Relaxed structures: P63/mmc BN(0001) on F-43m CuCl(110)

15 cells of BN(0001) on 4 of CuCl(110), with [11-20] along [1-10]; the film is strained by +0.4% and −1.6% in the plane and +0.0% along its normal. The learned potential PET-MAD placed the film on the substrate, for up to three pairs of terminations. DFT then relaxed up to 6 Å on each side of the interface, with the rest of the substrate held and the rest of the film rigid, and the same atoms of each slab alone.

The interface (90 B, 48 Cl, 48 Cu and 90 N atoms), relaxed in r2SCAN+rVV10:
276
Lattice="-7.5365 0 0 -3.7683 -10.6583 0 0 0 56" pbc="T T F"
Cl -7.525 -7.037 7.614
Cl -3.757 -7.037 7.614
Cl -7.525 -1.708 7.614
Cl -3.757 -1.708 7.614
Cu -9.406 -7.792 8.68
Cu -5.638 -7.792 8.68
Cu -5.638 -2.463 8.68
Cu -1.87 -2.463 8.68
Cu -7.521 -6.175 9.651
Cu -3.753 -6.175 9.651
Cu -7.521 -0.846 9.651
Cu -3.753 -0.846 9.651
Cl -9.414 -9.818 9.754
Cl -5.646 -9.818 9.754
Cl -5.646 -4.489 9.754
Cl -1.877 -4.489 9.754
Cu -9.425 -8.116 11.221
Cu -5.656 -8.116 11.221
Cu -5.656 -2.787 11.221
Cu -1.888 -2.787 11.221
Cl -7.537 -6.875 11.787
Cl -3.769 -6.875 11.787
Cl -7.537 -1.546 11.787
Cl -3.769 -1.546 11.787
Cl -9.421 -9.326 13.475
Cl -5.652 -9.326 13.475
Cu -7.537 -5.329 13.475
Cu -3.768 -5.329 13.475
Cl -5.652 -3.997 13.475
Cl -1.884 -3.997 13.475
Cu -3.768 0 13.475
Cu 0 0 13.475
Cu -9.421 -7.994 15.359
Cu -5.652 -7.994 15.359
Cl -7.537 -6.661 15.359
Cl -3.768 -6.661 15.359
Cu -5.652 -2.665 15.359
Cu -1.884 -2.665 15.359
Cl -7.537 -1.332 15.359
Cl -3.768 -1.332 15.359
Cl -9.421 -9.326 17.243
Cl -5.652 -9.326 17.243
Cu -7.537 -5.329 17.243
Cu -3.768 -5.329 17.243
Cl -5.652 -3.997 17.243
Cl -1.884 -3.997 17.243
Cu -3.768 0 17.243
Cu 0 0 17.243
Cu -9.421 -7.994 19.127
Cu -5.652 -7.994 19.127
Cl -7.537 -6.661 19.127
Cl -3.768 -6.661 19.127
Cu -5.652 -2.665 19.127
Cu -1.884 -2.665 19.127
Cl -7.537 -1.332 19.127
Cl -3.768 -1.332 19.127
Cl -9.421 -9.326 21.011
Cl -5.652 -9.326 21.011
Cu -7.537 -5.329 21.011
Cu -3.768 -5.329 21.011
Cl -5.652 -3.997 21.011
Cl -1.884 -3.997 21.011
Cu -3.768 0 21.011
Cu 0 0 21.011
Cu -9.421 -7.994 22.895
Cu -5.652 -7.994 22.895
Cl -7.537 -6.661 22.895
Cl -3.768 -6.661 22.895
Cu -5.652 -2.665 22.895
Cu -1.884 -2.665 22.895
Cl -7.537 -1.332 22.895
Cl -3.768 -1.332 22.895
Cl -9.36 -9.557 24.552
Cl -5.609 -9.557 24.556
Cl -5.667 -4.215 24.584
Cl -1.914 -4.228 24.55
Cu -7.558 -5.478 25.131
Cu -3.795 -5.519 25.122
Cu -3.641 -0.196 25.144
Cu -7.406 -0.15 25.147
Cl -7.553 -7.174 26.624
Cl -3.783 -7.201 26.619
Cl -3.973 -1.86 26.625
Cl -7.773 -1.8 26.632
Cu -9.35 -8.938 26.682
Cu -5.646 -8.91 26.682
Cu -2.226 -3.642 26.66
Cu -6.079 -3.514 26.675
Cu -11.226 -10.469 27.704
Cu -7.441 -10.539 27.684
Cu -7.859 -5.174 27.676
Cu -4.064 -5.232 27.688
Cl -9.357 -9.726 28.735
Cl -5.623 -9.704 28.737
Cl -5.905 -4.423 28.69
Cl -2.154 -4.384 28.727
N -8.744 -6.844 31.836
N -6.232 -6.844 31.831
N -3.72 -6.843 31.845
B -7.488 -6.139 31.837
B -4.976 -6.139 31.85
N -7.488 -4.711 31.848
N -6.231 -2.58 31.847
N -3.719 -2.581 31.843
N -1.207 -2.581 31.848
B -7.487 -1.877 31.849
B -4.976 -1.876 31.849
B -10.001 -10.402 31.875
B -7.488 -10.403 31.864
B -4.976 -10.401 31.875
N -10.001 -8.975 31.895
N -7.489 -8.976 31.856
N -4.976 -8.974 31.893
B -8.745 -8.272 31.86
B -6.232 -8.271 31.857
B -3.72 -8.271 31.878
B -2.463 -6.139 31.861
N -4.975 -4.713 31.87
N -2.464 -4.712 31.894
B -8.744 -4.008 31.865
B -6.231 -4.008 31.853
B -3.72 -4.008 31.872
B -2.463 -1.877 31.85
N -7.489 -0.449 31.855
N -4.977 -0.449 31.862
N -2.464 -0.449 31.862
N -10.048 -10.403 35.13
N -7.535 -10.401 35.129
N -5.025 -10.401 35.13
B -10.048 -8.975 35.128
B -7.535 -8.974 35.127
B -5.023 -8.974 35.127
N -8.792 -8.271 35.126
N -6.279 -8.27 35.126
N -3.767 -8.27 35.127
B -8.792 -6.843 35.122
B -6.279 -6.842 35.121
B -3.766 -6.842 35.123
N -7.536 -6.139 35.118
N -5.022 -6.139 35.119
N -2.511 -6.137 35.12
B -7.534 -4.712 35.119
B -5.023 -4.711 35.119
B -2.51 -4.71 35.119
N -8.79 -4.007 35.12
N -6.279 -4.007 35.119
N -3.767 -4.007 35.121
B -6.278 -2.579 35.123
B -3.767 -2.58 35.124
B -1.253 -2.579 35.124
N -7.534 -1.874 35.125
N -5.022 -1.875 35.125
N -2.51 -1.876 35.125
B -7.537 -0.447 35.129
B -5.023 -0.447 35.128
B -2.512 -0.448 35.128
B -10.04 -10.347 38.418
B -7.528 -10.347 38.418
B -5.016 -10.347 38.418
N -10.04 -8.919 38.418
N -7.528 -8.919 38.418
N -5.016 -8.919 38.418
B -8.784 -8.215 38.418
B -6.272 -8.215 38.418
B -3.76 -8.215 38.418
N -8.784 -6.787 38.418
N -6.272 -6.787 38.418
N -3.76 -6.787 38.418
B -7.528 -6.083 38.418
B -5.016 -6.083 38.418
B -2.504 -6.083 38.418
N -7.528 -4.656 38.418
N -5.016 -4.656 38.418
N -2.504 -4.656 38.418
B -8.784 -3.951 38.418
B -6.272 -3.951 38.418
B -3.76 -3.951 38.418
N -6.272 -2.524 38.418
N -3.76 -2.524 38.418
N -1.248 -2.524 38.418
B -7.528 -1.82 38.418
B -5.016 -1.82 38.418
B -2.504 -1.82 38.418
N -7.528 -0.392 38.418
N -5.016 -0.392 38.418
N -2.504 -0.392 38.418
N -10.043 -10.348 41.653
N -7.531 -10.348 41.653
N -5.019 -10.348 41.653
B -10.043 -8.921 41.653
B -7.531 -8.921 41.653
B -5.019 -8.921 41.653
N -8.787 -8.216 41.653
N -6.275 -8.216 41.653
N -3.763 -8.216 41.653
B -8.787 -6.789 41.653
B -6.275 -6.789 41.653
B -3.763 -6.789 41.653
N -7.531 -6.085 41.653
N -5.019 -6.085 41.653
N -2.507 -6.085 41.653
B -7.531 -4.657 41.653
B -5.019 -4.657 41.653
B -2.507 -4.657 41.653
N -8.787 -3.953 41.653
N -6.275 -3.953 41.653
N -3.763 -3.953 41.653
B -6.275 -2.526 41.653
B -3.763 -2.526 41.653
B -1.25 -2.526 41.653
N -7.531 -1.822 41.653
N -5.019 -1.822 41.653
N -2.507 -1.822 41.653
B -7.531 -0.394 41.653
B -5.019 -0.394 41.653
B -2.507 -0.394 41.653
B -10.037 -10.35 44.994
B -7.524 -10.35 44.994
B -5.012 -10.35 44.994
N -10.036 -8.922 44.995
N -7.524 -8.922 44.995
N -5.012 -8.922 44.995
B -8.78 -8.218 44.994
B -6.268 -8.218 44.994
B -3.756 -8.218 44.994
N -8.78 -6.791 44.995
N -6.268 -6.791 44.995
N -3.756 -6.791 44.995
B -7.524 -6.087 44.994
B -5.012 -6.087 44.994
B -2.5 -6.087 44.994
N -7.524 -4.659 44.995
N -5.012 -4.659 44.995
N -2.5 -4.659 44.995
B -8.78 -3.955 44.994
B -6.268 -3.955 44.994
B -3.756 -3.955 44.994
N -6.268 -2.527 44.995
N -3.756 -2.527 44.995
N -1.244 -2.527 44.995
B -7.524 -1.823 44.994
B -5.012 -1.823 44.994
B -2.5 -1.823 44.994
N -7.524 -0.396 44.995
N -5.012 -0.396 44.995
N -2.5 -0.396 44.995
N -10.033 -10.358 48.311
N -7.521 -10.358 48.311
N -5.009 -10.358 48.311
B -10.033 -8.931 48.313
B -7.52 -8.931 48.313
B -5.008 -8.931 48.313
N -8.777 -8.226 48.311
N -6.265 -8.226 48.311
N -3.753 -8.226 48.311
B -8.776 -6.799 48.313
B -6.264 -6.799 48.313
B -3.752 -6.799 48.313
N -7.521 -6.095 48.311
N -5.009 -6.095 48.311
N -2.496 -6.095 48.311
B -7.52 -4.668 48.313
B -5.008 -4.668 48.313
B -2.496 -4.668 48.313
N -8.777 -3.963 48.311
N -6.265 -3.963 48.311
N -3.753 -3.963 48.311
B -6.264 -2.536 48.313
B -3.752 -2.536 48.313
B -1.24 -2.536 48.313
N -7.521 -1.831 48.311
N -5.009 -1.831 48.311
N -2.496 -1.831 48.311
B -7.52 -0.404 48.313
B -5.008 -0.404 48.313
B -2.496 -0.404 48.313

The strained slab of P63/mmc BN(0001) alone (90 B and 90 N atoms), relaxed in r2SCAN+rVV10:
180
Lattice="-7.5365 0 0 -3.7683 -10.6583 0 0 0 30.24" pbc="T T F"
B -10.046 -10.332 6.842
B -7.534 -10.332 6.842
B -5.022 -10.333 6.842
N -10.046 -8.905 6.843
N -7.534 -8.905 6.843
N -5.022 -8.905 6.843
B -8.79 -8.2 6.842
B -6.278 -8.2 6.843
B -3.766 -8.2 6.842
N -8.79 -6.773 6.843
N -6.278 -6.773 6.843
N -3.766 -6.773 6.843
B -7.534 -6.069 6.841
B -5.022 -6.069 6.841
B -2.51 -6.069 6.841
N -7.534 -4.641 6.843
N -5.022 -4.641 6.842
N -2.51 -4.641 6.843
B -8.79 -3.937 6.842
B -6.278 -3.937 6.842
B -3.766 -3.937 6.842
N -6.278 -2.51 6.843
N -3.766 -2.51 6.843
N -1.254 -2.51 6.843
B -7.534 -1.806 6.842
B -5.022 -1.806 6.842
B -2.51 -1.806 6.842
N -7.534 -0.378 6.843
N -5.022 -0.378 6.843
N -2.51 -0.378 6.843
N -10.07 -10.355 10.161
N -7.558 -10.355 10.161
N -5.046 -10.355 10.161
B -10.07 -8.928 10.162
B -7.559 -8.928 10.162
B -5.046 -8.928 10.161
N -8.815 -8.224 10.161
N -6.303 -8.224 10.161
N -3.791 -8.224 10.161
B -8.814 -6.796 10.161
B -6.302 -6.796 10.161
B -3.789 -6.796 10.161
N -7.558 -6.092 10.161
N -5.046 -6.092 10.161
N -2.533 -6.092 10.161
B -7.558 -4.665 10.161
B -5.046 -4.665 10.161
B -2.534 -4.664 10.161
N -8.814 -3.96 10.161
N -6.302 -3.961 10.161
N -3.79 -3.96 10.161
B -6.303 -2.533 10.16
B -3.79 -2.533 10.161
B -1.278 -2.533 10.161
N -7.559 -1.829 10.161
N -5.047 -1.829 10.161
N -2.534 -1.829 10.161
B -7.558 -0.402 10.162
B -5.046 -0.401 10.161
B -2.533 -0.401 10.162
B -10.066 -10.344 13.504
B -7.554 -10.344 13.504
B -5.042 -10.344 13.504
N -10.066 -8.916 13.504
N -7.554 -8.916 13.504
N -5.042 -8.916 13.504
B -8.81 -8.212 13.504
B -6.298 -8.212 13.504
B -3.786 -8.212 13.504
N -8.81 -6.785 13.504
N -6.298 -6.785 13.504
N -3.785 -6.785 13.504
B -7.554 -6.08 13.504
B -5.042 -6.08 13.504
B -2.53 -6.08 13.504
N -7.554 -4.653 13.504
N -5.042 -4.653 13.504
N -2.529 -4.653 13.504
B -8.81 -3.949 13.504
B -6.298 -3.949 13.504
B -3.786 -3.949 13.504
N -6.298 -2.521 13.504
N -3.785 -2.521 13.504
N -1.273 -2.521 13.504
B -7.554 -1.817 13.504
B -5.042 -1.817 13.504
B -2.53 -1.817 13.504
N -7.554 -0.39 13.504
N -5.042 -0.39 13.504
N -2.529 -0.39 13.504
N -10.069 -10.345 16.739
N -7.557 -10.345 16.739
N -5.045 -10.345 16.739
B -10.069 -8.918 16.739
B -7.557 -8.918 16.739
B -5.045 -8.918 16.739
N -8.813 -8.214 16.739
N -6.301 -8.214 16.739
N -3.789 -8.214 16.739
B -8.813 -6.786 16.739
B -6.301 -6.786 16.739
B -3.788 -6.786 16.739
N -7.557 -6.082 16.739
N -5.045 -6.082 16.739
N -2.533 -6.082 16.739
B -7.557 -4.655 16.739
B -5.045 -4.655 16.739
B -2.532 -4.655 16.739
N -8.813 -3.95 16.739
N -6.301 -3.95 16.739
N -3.789 -3.95 16.739
B -6.301 -2.523 16.739
B -3.788 -2.523 16.739
B -1.276 -2.523 16.739
N -7.557 -1.819 16.739
N -5.045 -1.819 16.739
N -2.533 -1.819 16.739
B -7.557 -0.391 16.739
B -5.045 -0.391 16.739
B -2.532 -0.391 16.739
B -10.062 -10.347 20.08
B -7.55 -10.347 20.08
B -5.038 -10.347 20.08
N -10.062 -8.919 20.081
N -7.55 -8.919 20.081
N -5.038 -8.919 20.081
B -8.806 -8.216 20.08
B -6.294 -8.216 20.08
B -3.782 -8.216 20.08
N -8.806 -6.788 20.081
N -6.294 -6.788 20.081
N -3.782 -6.788 20.081
B -7.55 -6.084 20.08
B -5.038 -6.084 20.08
B -2.526 -6.084 20.08
N -7.55 -4.656 20.081
N -5.038 -4.656 20.081
N -2.526 -4.656 20.081
B -8.806 -3.952 20.08
B -6.294 -3.952 20.08
B -3.782 -3.952 20.08
N -6.294 -2.525 20.081
N -3.782 -2.525 20.081
N -1.27 -2.525 20.081
B -7.55 -1.821 20.08
B -5.038 -1.821 20.08
B -2.526 -1.821 20.08
N -7.55 -0.393 20.081
N -5.038 -0.393 20.081
N -2.526 -0.393 20.081
N -10.059 -10.355 23.398
N -7.547 -10.355 23.398
N -5.034 -10.355 23.398
B -10.058 -8.928 23.399
B -7.546 -8.928 23.399
B -5.034 -8.928 23.399
N -8.803 -8.224 23.398
N -6.291 -8.224 23.398
N -3.778 -8.224 23.398
B -8.802 -6.796 23.399
B -6.29 -6.796 23.399
B -3.778 -6.796 23.399
N -7.547 -6.092 23.398
N -5.034 -6.092 23.398
N -2.522 -6.092 23.398
B -7.546 -4.665 23.399
B -5.034 -4.665 23.399
B -2.522 -4.665 23.399
N -8.803 -3.96 23.398
N -6.291 -3.96 23.398
N -3.778 -3.96 23.398
B -6.29 -2.533 23.399
B -3.778 -2.533 23.399
B -1.266 -2.533 23.399
N -7.547 -1.829 23.398
N -5.034 -1.829 23.398
N -2.522 -1.829 23.398
B -7.546 -0.402 23.399
B -5.034 -0.402 23.399
B -2.522 -0.402 23.399
